Relaxed structures from a DFT study of O3 adsorbed on fluorinated rutile SnO2(110), with 4.7 terminal F and 4.7 bridging F per nm²

They can include metastable forms and reference structures, such as a clean host or a free molecule. Learned potentials proposed many of the starting structures, and made any amorphous part.

A slab (F24O87Sn48), relaxed in r2SCAN+rVV10 with the first 78 atoms held:
159
Lattice="11.7086 0 0 4.0184 10.9974 0 0 0 31" pbc="T T F"
F 2.622 1.834 5.001
F 5.241 3.667 5.001
F 7.865 5.499 5.001
F 10.487 7.33 5.001
F 13.108 9.16 5.001
F 4.019 10.996 5
F 7.162 0.92 5.77
F 9.783 2.751 5.77
F 12.404 4.586 5.769
F 3.317 6.419 5.77
F 5.939 8.251 5.77
F 8.559 10.085 5.769
Sn 11.705 0.003 6.897
Sn 2.618 1.837 6.897
Sn 5.239 3.67 6.898
Sn 7.86 5.502 6.898
Sn 10.481 7.336 6.897
Sn 13.102 9.168 6.897
O 9.626 0.186 7.003
O 4.697 1.655 7.011
O 12.247 2.019 7.004
O 7.318 3.487 7.01
O 3.159 3.853 7.006
O 9.939 5.321 7.011
O 5.781 5.686 7.006
O 12.559 7.154 7.012
O 8.402 7.519 7.005
O 3.473 8.987 7.01
O 11.023 9.352 7.005
O 6.094 10.82 7.011
Sn 5.851 0.004 7.1
Sn 8.472 1.837 7.101
Sn 11.093 3.67 7.098
Sn 13.714 5.503 7.1
Sn 4.627 7.336 7.1
Sn 7.248 9.169 7.099
O 7.161 0.921 8.353
O 9.782 2.755 8.352
O 12.402 4.587 8.352
O 3.316 6.42 8.352
O 5.937 8.254 8.352
O 8.558 10.087 8.352
O 11.704 0.006 8.982
O 2.617 1.838 8.983
O 5.239 3.671 8.984
O 7.86 5.503 8.984
O 10.481 7.336 8.983
O 13.102 9.17 8.983
Sn 1.308 0.92 10.277
Sn 3.929 2.753 10.277
Sn 6.55 4.586 10.278
Sn 9.171 6.419 10.278
Sn 11.792 8.252 10.277
Sn 14.413 10.085 10.277
O 9.217 0.771 10.363
Sn 7.162 0.921 10.416
O 5.106 1.071 10.364
O 11.839 2.604 10.364
Sn 9.783 2.753 10.415
O 7.727 2.903 10.363
O 2.751 4.437 10.364
Sn 12.404 4.586 10.414
O 10.348 4.736 10.364
O 5.373 6.27 10.362
Sn 3.317 6.42 10.415
O 12.969 6.569 10.362
O 7.994 8.103 10.363
Sn 5.938 8.252 10.415
O 3.882 8.402 10.363
O 10.614 9.936 10.362
Sn 8.559 10.085 10.415
O 6.503 10.235 10.362
O 11.706 0.004 11.594
O 2.618 1.837 11.595
O 5.239 3.671 11.595
O 7.86 5.504 11.595
O 10.482 7.336 11.595
O 13.102 9.169 11.594
O 7.162 0.921 12.454
O 9.783 2.752 12.454
O 12.404 4.585 12.453
O 3.318 6.418 12.453
O 5.939 8.252 12.453
O 8.559 10.085 12.454
Sn 11.706 0.004 13.631
Sn 2.618 1.837 13.632
Sn 5.239 3.67 13.632
Sn 7.861 5.503 13.631
Sn 10.483 7.337 13.635
Sn 13.101 9.168 13.634
O 9.649 0.153 13.689
O 4.674 1.688 13.684
O 12.27 1.986 13.685
O 7.295 3.521 13.682
O 3.183 3.82 13.686
O 9.916 5.354 13.684
O 5.804 5.653 13.686
O 12.538 7.186 13.679
O 8.426 7.485 13.689
O 3.449 9.02 13.684
O 11.047 9.319 13.683
O 6.071 10.852 13.683
Sn 5.851 0.005 13.771
Sn 8.472 1.837 13.773
Sn 11.093 3.67 13.771
Sn 13.714 5.503 13.769
Sn 4.627 7.337 13.769
Sn 7.249 9.169 13.772
O 7.16 0.922 15.066
O 9.781 2.759 15.066
O 12.402 4.59 15.065
O 3.313 6.423 15.063
O 5.934 8.255 15.064
O 8.559 10.087 15.065
O 0 0.001 15.693
O 2.619 1.835 15.694
O 5.242 3.668 15.694
O 7.862 5.497 15.693
O 10.492 7.335 15.697
O 13.1 9.159 15.699
Sn 1.308 0.92 16.948
Sn 3.93 2.752 16.945
Sn 6.55 4.586 16.948
Sn 9.169 6.42 16.939
Sn 14.413 10.086 16.941
O 9.241 0.741 17.034
O 5.083 1.102 17.044
O 11.862 2.57 17.036
O 7.704 2.936 17.045
O 2.776 4.404 17.03
O 5.396 6.236 17.036
O 8.012 8.07 17.03
Sn 11.794 8.251 16.971
O 3.857 8.432 17.046
O 10.639 9.903 17.044
O 6.48 10.268 17.044
O 10.33 4.771 17.053
Sn 3.319 6.417 17.145
O 12.947 6.598 17.06
Sn 5.937 8.253 17.149
Sn 7.163 0.92 17.152
Sn 9.783 2.754 17.152
Sn 12.406 4.583 17.15
Sn 8.56 10.083 17.151
F 11.704 0.005 18.274
F 2.617 1.84 18.276
F 5.237 3.671 18.277
F 7.86 5.506 18.273
F 10.446 7.352 18.269
F 13.111 9.188 18.278
F 7.166 0.922 19.049
F 9.791 2.747 19.049
F 3.333 6.391 19.046
F 5.935 8.247 19.047
F 8.556 10.081 19.048
F 12.449 4.547 19.051
O 12.165 7.127 20.262
O 13.11 6.67 20.968
O 12.851 5.726 21.742
